Relaxed structures: Pnma CuSbS2(001) on P21/c Ba2TiO4(001)

2 cells of CuSbS2(001) on 1 of Ba2TiO4(001), with [100] along [100]; the film is strained by +1.5% and +0.9% in the plane and −1.1% along its normal. The learned potential PET-MAD placed the film on the substrate, for up to three pairs of terminations. DFT then relaxed up to 6 Å on each side of the interface, with the rest of the substrate held and the rest of the film rigid, and the same atoms of each slab alone.

The interface (16 Ba, 16 Cu, 32 O, 32 S, 16 Sb and 8 Ti atoms), relaxed in r2SCAN+rVV10:
120
Lattice="6.0955 0 0 0 7.6536 0 0 0 61.44" pbc="T T F"
Ba 0.071 3.525 6.564
O 4.514 1.7 6.971
O 1.508 1.336 7.083
O 2.599 3.996 7.582
O 5.449 5.918 7.648
Ti 2.957 2.198 7.704
Ba 2.853 6.546 7.774
Ba 5.88 1.068 9.24
O 0.004 3.618 9.245
Ti 5.776 5.392 9.331
O 3.131 1.499 9.401
O 1.185 6.275 9.899
O 4.338 5.856 10.362
Ba 2.499 3.822 10.627
Ba 2.732 0.004 11.699
O 0.939 2.032 11.821
O 4.091 2.486 12.326
Ti 5.623 1.687 12.913
Ba 5.456 5.032 12.986
O 2.043 5.209 13.008
O 5.345 7.57 13.069
O 2.628 0.083 14.489
O 5.93 2.444 14.551
Ba 2.517 2.622 14.572
Ti 2.35 5.966 14.646
O 3.882 5.168 15.232
O 0.938 5.622 15.737
Ba 5.24 7.65 15.859
Ba 5.467 3.823 16.939
O 3.674 1.795 17.06
O 0.73 1.341 17.565
Ti 2.262 2.139 18.152
O 4.778 6.271 18.247
Ba 2.096 6.448 18.226
O 1.984 3.91 18.308
O 5.362 3.744 19.729
Ba 5.252 1.205 19.811
O 2.569 1.383 19.79
Ti 5.085 5.514 19.885
O 0.521 6.312 20.471
O 3.673 5.859 20.976
Ba 1.88 3.83 21.098
Ba 2.107 0.016 22.185
O 0.294 2.051 22.322
O 3.451 2.476 22.896
Ti 4.992 1.613 23.408
Ba 4.863 4.93 23.413
O 1.399 5.311 23.45
O 4.715 7.49 23.488
O 2.064 0.135 25.091
O 5.371 2.141 25.081
Ba 1.863 2.708 25.102
Ti 1.777 6.002 25.1
O 3.325 5.196 25.483
O 0.376 5.496 26.177
Ba 4.69 7.439 26.193
Cu 0.753 5.452 28.073
S 2.929 1.747 28.389
S 2.978 5.605 28.487
Cu 0.802 1.714 29.185
S 5.973 7.347 29.345
S 6.027 3.766 29.406
Sb 3.638 3.661 29.985
Sb 3.609 7.476 30.084
Sb 0.815 5.57 31.749
Sb 0.876 1.764 31.938
S 4.531 5.579 32.33
S 4.578 1.752 32.393
Cu 3.793 3.655 33.386
Cu 3.793 7.482 33.386
S 1.506 3.685 33.474
S 1.506 7.512 33.474
S 4.553 3.682 35.542
S 4.553 7.509 35.542
Cu 0.746 3.655 35.629
Cu 0.746 7.481 35.629
S 1.509 1.744 36.676
S 1.509 5.571 36.676
Sb 3.922 1.799 37.172
Sb 3.922 5.626 37.172
Sb 0.566 3.571 38.974
Sb 0.566 7.398 38.974
S 2.978 3.624 39.471
S 2.978 7.451 39.471
Cu 3.747 1.715 40.516
Cu 3.747 5.542 40.516
S 6.032 1.691 40.605
S 6.032 5.518 40.605
S 2.986 1.692 42.672
S 2.986 5.519 42.672
Cu 0.702 1.711 42.762
Cu 0.702 5.538 42.762
S 6.028 3.622 43.807
S 6.028 7.449 43.807
Sb 3.616 3.573 44.301
Sb 3.616 7.4 44.301
Sb 0.875 1.805 46.104
Sb 0.875 5.631 46.104
S 4.556 1.744 46.597
S 4.556 5.57 46.597
Cu 3.793 3.655 47.645
Cu 3.793 7.482 47.645
S 1.506 3.685 47.733
S 1.506 7.512 47.733
S 4.553 3.682 49.802
S 4.553 7.509 49.802
Cu 0.746 3.655 49.888
Cu 0.746 7.481 49.888
S 1.47 1.747 50.906
S 1.47 5.574 50.906
Sb 3.856 1.767 51.382
Sb 3.856 5.594 51.382
Sb 0.451 3.675 53.347
Sb 0.451 7.502 53.347
S 2.803 3.665 53.989
S 2.803 7.492 53.989
Cu 3.849 1.75 54.229
Cu 3.849 5.577 54.229
S 5.952 1.761 54.942
S 5.952 5.588 54.942

The strained slab of Pnma CuSbS2(001) alone (16 Cu, 32 S and 16 Sb atoms), relaxed in r2SCAN+rVV10:
64
Lattice="6.0955 0 0 0 7.6536 0 0 0 40.32" pbc="T T F"
S 3.025 1.776 6.84
S 3.025 5.596 6.841
Cu 0.917 1.765 7.551
Cu 0.918 5.592 7.553
S 5.984 3.68 7.815
S 5.977 7.507 7.769
Sb 3.625 3.687 8.434
Sb 3.631 7.514 8.425
Sb 0.894 1.791 10.4
Sb 0.895 5.618 10.401
S 4.606 1.768 10.863
S 4.606 5.597 10.863
Cu 3.882 3.676 11.911
Cu 3.882 7.503 11.911
S 1.595 3.706 11.999
S 1.595 7.533 11.999
S 4.642 3.703 14.067
S 4.642 7.529 14.067
Cu 0.835 3.676 14.153
Cu 0.835 7.502 14.153
S 1.598 1.765 15.2
S 1.598 5.592 15.2
Sb 4.011 1.82 15.697
Sb 4.011 5.647 15.697
Sb 0.655 3.592 17.499
Sb 0.655 7.419 17.499
S 3.067 3.645 17.996
S 3.067 7.472 17.996
Cu 3.836 1.736 19.041
Cu 3.836 5.563 19.041
S 0.026 1.712 19.13
S 0.026 5.538 19.13
S 3.075 1.713 21.197
S 3.075 5.54 21.197
Cu 0.79 1.732 21.286
Cu 0.79 5.559 21.286
S 0.022 3.643 22.332
S 0.022 7.47 22.332
Sb 3.705 3.594 22.826
Sb 3.705 7.421 22.826
Sb 0.964 1.826 24.628
Sb 0.964 5.652 24.628
S 4.645 1.764 25.122
S 4.645 5.591 25.122
Cu 3.882 3.676 26.17
Cu 3.882 7.503 26.17
S 1.595 3.706 26.258
S 1.595 7.533 26.258
S 4.642 3.703 28.327
S 4.642 7.529 28.327
Cu 0.835 3.676 28.413
Cu 0.835 7.502 28.413
S 1.559 1.768 29.431
S 1.559 5.595 29.431
Sb 3.945 1.788 29.907
Sb 3.945 5.615 29.907
Sb 0.54 3.696 31.872
Sb 0.54 7.523 31.872
S 2.892 3.686 32.514
S 2.892 7.513 32.514
Cu 3.937 1.771 32.754
Cu 3.937 5.598 32.754
S 6.041 1.782 33.466
S 6.041 5.609 33.466

The interface (16 Ba, 16 Cu, 32 O, 32 S, 16 Sb and 8 Ti atoms), relaxed in r2SCAN+rVV10:
120
Lattice="6.0955 0 0 0 7.6536 0 0 0 64" pbc="T T F"
Ba 0.071 3.525 7.763
O 4.514 1.7 8.171
O 1.508 1.336 8.283
O 2.599 3.996 8.782
O 5.449 5.918 8.848
Ti 2.957 2.198 8.903
Ba 2.853 6.546 8.974
Ba 5.88 1.068 10.44
O 0.004 3.618 10.444
Ti 5.776 5.392 10.531
O 3.131 1.499 10.6
O 1.185 6.275 11.099
O 4.338 5.856 11.561
Ba 2.499 3.822 11.826
Ba 2.732 0.004 12.899
O 0.939 2.032 13.021
O 4.091 2.486 13.525
Ti 5.623 1.687 14.112
Ba 5.456 5.032 14.186
O 2.043 5.209 14.207
O 5.345 7.57 14.268
O 2.628 0.083 15.689
O 5.93 2.444 15.75
Ba 2.517 2.622 15.771
Ti 2.35 5.966 15.845
O 3.882 5.168 16.432
O 0.938 5.622 16.936
Ba 5.24 7.65 17.058
Ba 5.467 3.823 18.138
O 3.674 1.795 18.26
O 0.73 1.341 18.765
Ti 2.262 2.139 19.351
O 4.778 6.271 19.446
Ba 2.096 6.448 19.425
O 1.984 3.91 19.508
O 5.362 3.744 20.928
Ba 5.252 1.205 21.01
O 2.569 1.383 20.989
Ti 5.085 5.514 21.084
O 0.521 6.312 21.671
O 3.673 5.859 22.176
Ba 1.88 3.83 22.297
Ba 2.116 0.039 23.355
O 0.31 2.051 23.536
O 3.468 2.501 24.066
Ti 4.997 1.633 24.623
Ba 4.804 4.979 24.663
O 1.343 5.297 24.701
O 4.723 7.512 24.722
O 2.104 0.219 26.162
Ba 1.85 2.76 26.236
O 5.352 2.244 26.273
Ti 1.733 6.12 26.287
O 3.221 5.299 26.782
O 0.386 5.802 27.529
Ba 4.526 7.537 27.54
Sb 0.911 4.978 29.442
Sb 1.18 1.323 29.919
S 4.729 5.097 30.1
S 4.887 1.286 30.318
Cu 4.079 3.222 31.215
S 1.827 6.898 31.175
Cu 4.092 6.987 31.226
S 1.843 3.092 31.436
S 4.849 3.134 33.393
Cu 1.082 6.917 33.361
S 4.868 6.939 33.367
Cu 1.018 3.08 33.527
S 1.808 1.169 34.512
S 1.808 4.995 34.512
Sb 4.22 1.218 35.006
Sb 4.22 5.045 35.006
Sb 0.865 2.986 36.809
Sb 0.865 6.813 36.809
S 3.28 3.048 37.302
S 3.28 6.874 37.302
S 0.234 1.106 38.439
Cu 4.043 1.136 38.35
S 0.234 4.933 38.439
Cu 4.043 4.963 38.35
S 3.283 1.109 40.507
S 3.283 4.936 40.507
Cu 0.995 1.137 40.593
Cu 0.995 4.963 40.593
S 0.232 3.047 41.64
S 0.232 6.874 41.64
Sb 3.914 2.992 42.137
Sb 3.914 6.819 42.137
Sb 1.175 1.22 43.939
Sb 1.175 5.047 43.939
S 4.858 1.167 44.436
S 4.858 4.993 44.436
Cu 4.089 3.076 45.481
Cu 4.089 6.903 45.481
S 1.804 3.1 45.57
S 1.804 6.927 45.57
S 4.85 3.099 47.637
S 4.85 6.926 47.637
Cu 1.039 3.08 47.726
Cu 1.039 6.907 47.726
S 1.808 1.169 48.772
S 1.808 4.995 48.772
Sb 4.22 1.218 49.266
Sb 4.22 5.045 49.266
Sb 0.865 2.986 51.068
Sb 0.865 6.813 51.068
S 3.28 3.048 51.562
S 3.28 6.874 51.562
Cu 4.038 1.137 52.583
Cu 4.038 4.964 52.583
S 0.231 1.101 52.682
S 0.231 4.928 52.682
S 3.256 1.12 54.725
S 3.256 4.946 54.725
Cu 0.986 1.127 54.843
Cu 0.986 4.954 54.843
S 0.261 3.041 55.866
S 0.261 6.868 55.866
Sb 4.029 3.032 56.268
Sb 4.029 6.859 56.268

The strained slab of Pnma CuSbS2(001) alone (16 Cu, 32 S and 16 Sb atoms), relaxed in r2SCAN+rVV10:
64
Lattice="6.0955 0 0 0 7.6536 0 0 0 40.32" pbc="T T F"
Sb 1.072 1.197 6.912
Sb 1.072 5.024 6.912
S 4.841 1.197 7.328
S 4.841 5.024 7.328
Cu 4.128 3.11 8.341
Cu 4.128 6.937 8.341
S 1.863 3.11 8.443
S 1.863 6.937 8.443
S 4.864 3.127 10.5
S 4.864 6.954 10.5
Cu 1.055 3.101 10.576
Cu 1.056 6.928 10.576
S 1.821 1.188 11.633
S 1.821 5.015 11.633
Sb 4.234 1.238 12.127
Sb 4.234 5.064 12.127
Sb 0.879 3.006 13.929
Sb 0.879 6.833 13.929
S 3.294 3.067 14.422
S 3.294 6.894 14.422
Cu 4.057 1.156 15.471
Cu 4.057 4.982 15.471
S 0.248 1.126 15.559
S 0.248 4.953 15.559
S 3.296 1.129 17.628
S 3.296 4.956 17.628
Cu 1.008 1.156 17.714
Cu 1.008 4.983 17.714
S 0.245 3.067 18.761
S 0.245 6.893 18.761
Sb 3.928 3.012 19.257
Sb 3.928 6.838 19.257
Sb 1.188 1.239 21.059
Sb 1.188 5.066 21.059
S 4.871 1.186 21.556
S 4.871 5.013 21.556
Cu 4.102 3.095 22.601
Cu 4.102 6.922 22.601
S 1.817 3.12 22.69
S 1.817 6.947 22.69
Cu 1.053 3.099 24.847
S 4.864 3.119 24.757
Cu 1.053 6.926 24.847
S 4.864 6.946 24.757
S 1.821 1.188 25.892
S 1.821 5.015 25.892
Sb 4.234 1.238 26.386
Sb 4.234 5.064 26.386
Sb 0.879 3.006 28.189
Sb 0.879 6.833 28.189
S 3.294 3.067 28.682
S 3.294 6.894 28.682
Cu 4.052 1.157 29.703
Cu 4.052 4.984 29.703
S 0.245 1.121 29.802
S 0.245 4.947 29.802
S 3.27 1.139 31.845
S 3.27 4.966 31.845
Cu 1 1.147 31.964
Cu 1 4.974 31.964
S 0.274 3.061 32.986
S 0.274 6.888 32.986
Sb 4.043 3.051 33.388
Sb 4.043 6.878 33.388
